Relaxed crystal structures

AuInAl (P4/nmm), relaxed in r2SCAN:
{"group": "P4/nmm", "origin": 2, "cell": {"a": 4.422, "c": 6.325}, "sites": [["Au", "2c", 0.25, 0.25, 0.2855], ["In", "2a", 0.75, 0.25, 0], ["Al", "2b", 0.75, 0.25, 0.5]]}

AuInAl (F-43m), relaxed in r2SCAN:
{"group": "F-43m", "cell": {"a": 6.299}, "sites": [["Au", "4a", 0, 0, 0], ["Al", "4c", 0.25, 0.25, 0.25], ["In", "4d", 0.75, 0.75, 0.75]]}

SrMgAl (Imma), relaxed in r2SCAN:
{"group": "Imma", "cell": {"a": 6.167, "b": 6.121, "c": 8.571}, "sites": [["Sr", "4e", 0, 0.25, 0.6193], ["Mg", "4a", 0, 0, 0], ["Al", "4c", 0.25, 0.25, 0.25]]}

Ba2Al (C2/m), relaxed in r2SCAN:
{"group": "C2/m", "cell": {"a": 18.285, "b": 4.625, "c": 7.025, "beta": 102.62}, "sites": [["Ba", "4i", 0.0837, 0, 0.2924], ["Ba", "4i", 0.3416, 0, 0.1758], ["Al", "4i", 0.2626, 0, 0.6038]]}
